Relaxed structures: P-3m1 MgO2H2(0001) on F-43m ZnSe(110)

8 cells of MgO2H2(0001) on 3 of ZnSe(110), with [1-100] along [001]; the film is strained by +4.5% and −4.0% in the plane and +0.5% along its normal. The learned potential PET-MAD placed the film on the substrate, for up to three pairs of terminations. DFT then relaxed up to 6 Å on each side of the interface, with the rest of the substrate held and the rest of the film rigid, and the same atoms of each slab alone.

The interface (64 H, 32 Mg, 64 O, 30 Se and 30 Zn atoms), relaxed in r2SCAN+rVV10:
220
Lattice="0 5.6447 0 -11.9743 0 0 0 0 51.84" pbc="T T F"
Se -7.986 4.357 6.734
Se -3.995 4.357 6.734
Se -0.003 4.357 6.734
Zn -9.983 3.236 7.367
Zn -5.992 3.236 7.367
Zn -2 3.236 7.367
Zn -7.982 5.633 8.803
Zn -3.991 5.633 8.803
Zn 0.001 5.633 8.803
Se -9.979 1.408 8.904
Se -5.988 1.408 8.904
Se -1.996 1.408 8.904
Zn -9.977 2.833 10.902
Zn -5.986 2.833 10.902
Zn -1.994 2.833 10.902
Se -7.982 4.252 10.859
Se -3.991 4.252 10.859
Se 0 4.252 10.859
Zn -7.983 0 12.872
Zn -3.991 0 12.872
Zn 0 0 12.872
Se -9.979 1.411 12.872
Se -5.987 1.411 12.872
Se -1.996 1.411 12.872
Zn -9.979 2.822 14.868
Zn -5.987 2.822 14.868
Zn -1.996 2.822 14.868
Se -7.983 4.234 14.868
Se -3.991 4.234 14.868
Se 0 4.234 14.868
Zn -7.983 0 16.864
Zn -3.991 0 16.864
Zn 0 0 16.864
Se -9.979 1.411 16.864
Se -5.987 1.411 16.864
Se -1.996 1.411 16.864
Zn -9.979 2.822 18.859
Zn -5.987 2.822 18.859
Zn -1.996 2.822 18.859
Se -7.983 4.234 18.859
Se -3.991 4.234 18.859
Se 0 4.234 18.859
Zn -7.982 0.011 20.832
Zn -3.993 0.011 20.833
Zn 0 0.01 20.834
Se -9.979 1.429 20.871
Se -5.987 1.43 20.873
Se -1.996 1.429 20.871
Se -7.983 4.221 22.826
Se -3.992 4.222 22.827
Se 0 4.235 22.837
Zn -9.983 2.804 22.928
Zn -5.987 2.797 22.939
Zn -1.992 2.805 22.927
Zn -7.994 0.389 24.379
Zn -3.98 0.39 24.381
Zn -0.001 0.404 24.399
Se -9.976 1.543 25
Se -5.988 1.509 24.996
Se -1.998 1.545 25
H -0.017 2.929 27.245
H -10.412 0.121 27.264
H -1.595 0.12 27.264
H -7.399 0.206 27.273
H -4.615 0.206 27.273
H -9.054 2.9 27.262
H -6.005 2.877 27.275
H -2.954 2.9 27.26
O -10.488 0.06 28.215
O -7.494 0.084 28.217
O -4.514 0.084 28.216
O -1.519 0.06 28.215
O -8.997 2.889 28.217
O -6.004 2.886 28.232
O -3.011 2.889 28.216
O -0.017 2.89 28.201
Mg -0.017 1.034 29.221
Mg -10.494 3.854 29.244
Mg -7.5 3.858 29.229
Mg -4.508 3.858 29.227
Mg -1.514 3.854 29.244
Mg -8.998 1.038 29.253
Mg -6.004 1.041 29.291
Mg -3.01 1.038 29.252
O -10.502 1.99 30.287
O -7.508 1.999 30.304
O -4.5 2 30.303
O -1.507 1.99 30.287
O -8.992 4.815 30.283
O -6.004 4.812 30.291
O -3.016 4.815 30.281
O -0.017 4.817 30.276
H -10.54 1.931 31.246
H -1.466 1.931 31.245
H -6.002 4.736 31.249
H -8.941 4.771 31.241
H -3.068 4.77 31.24
H -0.017 4.814 31.237
H -7.545 1.99 31.264
H -4.462 1.992 31.263
H -10.459 0.108 31.877
H -7.47 0.148 31.878
H -1.549 0.108 31.877
H -4.535 0.151 31.879
H -9.047 2.948 31.878
H -6.005 2.921 31.877
H -2.959 2.948 31.878
H -0.016 2.982 31.879
O -10.494 0.094 32.838
O -7.501 0.094 32.838
O -4.507 0.094 32.838
O -1.514 0.094 32.838
O -8.997 2.917 32.838
O -6.004 2.917 32.838
O -3.01 2.917 32.838
O -0.017 2.917 32.838
Mg -8.997 1.053 33.876
Mg -6.004 1.053 33.876
Mg -3.01 1.053 33.876
Mg -0.017 1.053 33.876
Mg -10.494 3.875 33.876
Mg -7.501 3.875 33.876
Mg -4.507 3.875 33.876
Mg -1.513 3.875 33.876
O -10.494 2.011 34.913
O -7.501 2.011 34.913
O -4.507 2.011 34.913
O -1.513 2.011 34.913
O -8.997 4.834 34.913
O -6.004 4.834 34.913
O -3.01 4.834 34.913
O -0.017 4.834 34.913
H -10.493 1.978 35.877
H -7.5 1.978 35.877
H -4.506 1.978 35.877
H -1.512 1.978 35.877
H -8.996 4.801 35.877
H -6.003 4.801 35.877
H -3.009 4.801 35.877
H -0.016 4.801 35.877
H -10.493 0.128 36.471
H -7.5 0.128 36.471
H -4.506 0.128 36.471
H -1.513 0.128 36.471
H -8.996 2.95 36.471
H -6.003 2.95 36.471
H -3.009 2.95 36.471
H -0.016 2.95 36.471
O -10.494 0.094 37.435
O -7.501 0.094 37.435
O -4.507 0.094 37.435
O -1.514 0.094 37.435
O -8.997 2.917 37.435
O -6.004 2.917 37.435
O -3.01 2.917 37.435
O -0.017 2.917 37.435
Mg -8.997 1.053 38.472
Mg -6.004 1.053 38.472
Mg -3.01 1.053 38.472
Mg -0.017 1.053 38.472
Mg -10.494 3.875 38.472
Mg -7.501 3.875 38.472
Mg -4.507 3.875 38.472
Mg -1.513 3.875 38.472
O -10.494 2.011 39.51
O -7.501 2.011 39.51
O -4.507 2.011 39.51
O -1.513 2.011 39.51
O -8.997 4.834 39.51
O -6.004 4.834 39.51
O -3.01 4.834 39.51
O -0.017 4.834 39.51
H -10.493 1.978 40.474
H -7.5 1.978 40.474
H -4.506 1.978 40.474
H -1.512 1.978 40.474
H -8.996 4.801 40.474
H -6.003 4.801 40.474
H -3.009 4.801 40.474
H -0.016 4.801 40.474
H -10.492 0.143 41.112
H -7.498 0.143 41.112
H -4.505 0.143 41.112
H -1.511 0.143 41.112
H -8.995 2.965 41.112
H -6.002 2.965 41.112
H -3.008 2.965 41.112
H -0.014 2.965 41.112
O -10.488 0.094 42.07
O -7.494 0.094 42.07
O -4.501 0.094 42.07
O -1.507 0.094 42.07
O -8.991 2.916 42.07
O -5.998 2.916 42.07
O -3.004 2.916 42.07
O -0.01 2.916 42.07
Mg -8.993 1.055 43.115
Mg -5.999 1.055 43.115
Mg -3.006 1.055 43.115
Mg -0.012 1.055 43.115
Mg -10.49 3.877 43.115
Mg -7.496 3.877 43.115
Mg -4.503 3.877 43.115
Mg -1.509 3.877 43.115
O -10.49 2.023 44.139
O -7.496 2.023 44.139
O -4.503 2.023 44.139
O -1.509 2.023 44.139
O -8.993 4.846 44.139
O -5.999 4.846 44.139
O -3.006 4.846 44.139
O -0.012 4.846 44.139
H -10.483 1.973 45.093
H -7.49 1.973 45.093
H -4.496 1.973 45.093
H -1.503 1.973 45.093
H -8.987 4.795 45.093
H -5.993 4.795 45.093
H -3 4.795 45.093
H -0.006 4.795 45.093

The strained slab of P-3m1 MgO2H2(0001) alone (64 H, 32 Mg and 64 O atoms), relaxed in r2SCAN+rVV10:
160
Lattice="0 5.6447 0 -11.9743 0 0 0 0 32" pbc="T T F"
H -10.494 0.121 7.08
H -7.5 0.121 7.08
H -4.506 0.121 7.08
H -1.513 0.121 7.08
H -8.997 2.944 7.08
H -6.003 2.944 7.08
H -3.01 2.944 7.08
H -0.016 2.944 7.08
O -10.496 0.075 8.034
O -7.502 0.075 8.034
O -4.508 0.075 8.034
O -1.515 0.075 8.034
O -8.999 2.897 8.034
O -6.005 2.897 8.034
O -3.012 2.897 8.034
O -0.018 2.897 8.034
Mg -8.999 1.041 9.065
Mg -6.005 1.041 9.065
Mg -3.012 1.041 9.065
Mg -0.018 1.041 9.065
Mg -10.496 3.863 9.065
Mg -7.502 3.863 9.065
Mg -4.508 3.863 9.065
Mg -1.515 3.863 9.065
O -10.495 1.999 10.108
O -7.502 1.999 10.108
O -4.508 1.999 10.108
O -1.515 1.999 10.108
O -8.999 4.822 10.108
O -6.005 4.822 10.108
O -3.012 4.822 10.108
O -0.018 4.822 10.108
H -10.495 1.96 11.068
H -7.501 1.96 11.068
H -4.508 1.96 11.068
H -1.514 1.96 11.068
H -8.998 4.783 11.068
H -6.004 4.783 11.068
H -3.011 4.783 11.068
H -0.017 4.783 11.068
H -10.494 0.128 11.703
H -7.501 0.128 11.703
H -4.507 0.128 11.703
H -1.514 0.128 11.703
H -8.998 2.95 11.703
H -6.004 2.95 11.703
H -3.01 2.95 11.703
H -0.017 2.95 11.703
O -10.495 0.091 12.663
O -7.501 0.091 12.663
O -4.508 0.091 12.663
O -1.514 0.091 12.663
O -8.998 2.913 12.663
O -6.004 2.913 12.663
O -3.011 2.913 12.663
O -0.017 2.913 12.663
Mg -8.998 1.049 13.701
Mg -6.004 1.049 13.701
Mg -3.011 1.049 13.701
Mg -0.017 1.049 13.701
Mg -10.495 3.872 13.701
Mg -7.501 3.872 13.701
Mg -4.507 3.872 13.701
Mg -1.514 3.872 13.701
O -10.495 2.008 14.739
O -7.501 2.008 14.739
O -4.508 2.008 14.739
O -1.514 2.008 14.739
O -8.998 4.83 14.739
O -6.004 4.83 14.739
O -3.011 4.83 14.739
O -0.017 4.83 14.739
H -10.494 1.975 15.703
H -7.5 1.975 15.703
H -4.506 1.975 15.703
H -1.513 1.975 15.703
H -8.997 4.797 15.703
H -6.003 4.797 15.703
H -3.01 4.797 15.703
H -0.016 4.797 15.703
H -10.494 0.124 16.296
H -7.5 0.124 16.296
H -4.507 0.124 16.296
H -1.513 0.124 16.296
H -8.997 2.947 16.296
H -6.003 2.947 16.296
H -3.01 2.947 16.296
H -0.016 2.947 16.296
O -10.495 0.091 17.26
O -7.501 0.091 17.26
O -4.508 0.091 17.26
O -1.514 0.091 17.26
O -8.998 2.913 17.26
O -6.004 2.913 17.26
O -3.011 2.913 17.26
O -0.017 2.913 17.26
Mg -8.998 1.049 18.298
Mg -6.004 1.049 18.298
Mg -3.011 1.049 18.298
Mg -0.017 1.049 18.298
Mg -10.495 3.872 18.298
Mg -7.501 3.872 18.298
Mg -4.507 3.872 18.298
Mg -1.514 3.872 18.298
O -10.495 2.008 19.336
O -7.501 2.008 19.336
O -4.508 2.008 19.336
O -1.514 2.008 19.336
O -8.998 4.83 19.336
O -6.004 4.83 19.336
O -3.011 4.83 19.336
O -0.017 4.83 19.336
H -10.494 1.975 20.3
H -7.5 1.975 20.3
H -4.506 1.975 20.3
H -1.513 1.975 20.3
H -8.997 4.797 20.3
H -6.003 4.797 20.3
H -3.01 4.797 20.3
H -0.016 4.797 20.3
H -10.492 0.139 20.938
H -7.499 0.139 20.938
H -4.505 0.139 20.938
H -1.512 0.139 20.938
H -8.996 2.962 20.938
H -6.002 2.962 20.938
H -3.009 2.962 20.938
H -0.015 2.962 20.938
O -10.488 0.09 21.895
O -7.495 0.09 21.895
O -4.501 0.09 21.895
O -1.508 0.09 21.895
O -8.992 2.913 21.895
O -5.998 2.913 21.895
O -3.005 2.913 21.895
O -0.011 2.913 21.895
Mg -8.993 1.051 22.941
Mg -6 1.051 22.941
Mg -3.006 1.051 22.941
Mg -0.013 1.051 22.941
Mg -10.49 3.874 22.941
Mg -7.497 3.874 22.941
Mg -4.503 3.874 22.941
Mg -1.51 3.874 22.941
O -10.49 2.02 23.965
O -7.497 2.02 23.965
O -4.503 2.02 23.965
O -1.509 2.02 23.965
O -8.993 4.842 23.965
O -6 4.842 23.965
O -3.006 4.842 23.965
O -0.013 4.842 23.965
H -10.484 1.97 24.919
H -7.49 1.97 24.919
H -4.497 1.97 24.919
H -1.503 1.97 24.919
H -8.987 4.792 24.919
H -5.994 4.792 24.919
H -3 4.792 24.919
H -0.006 4.792 24.919
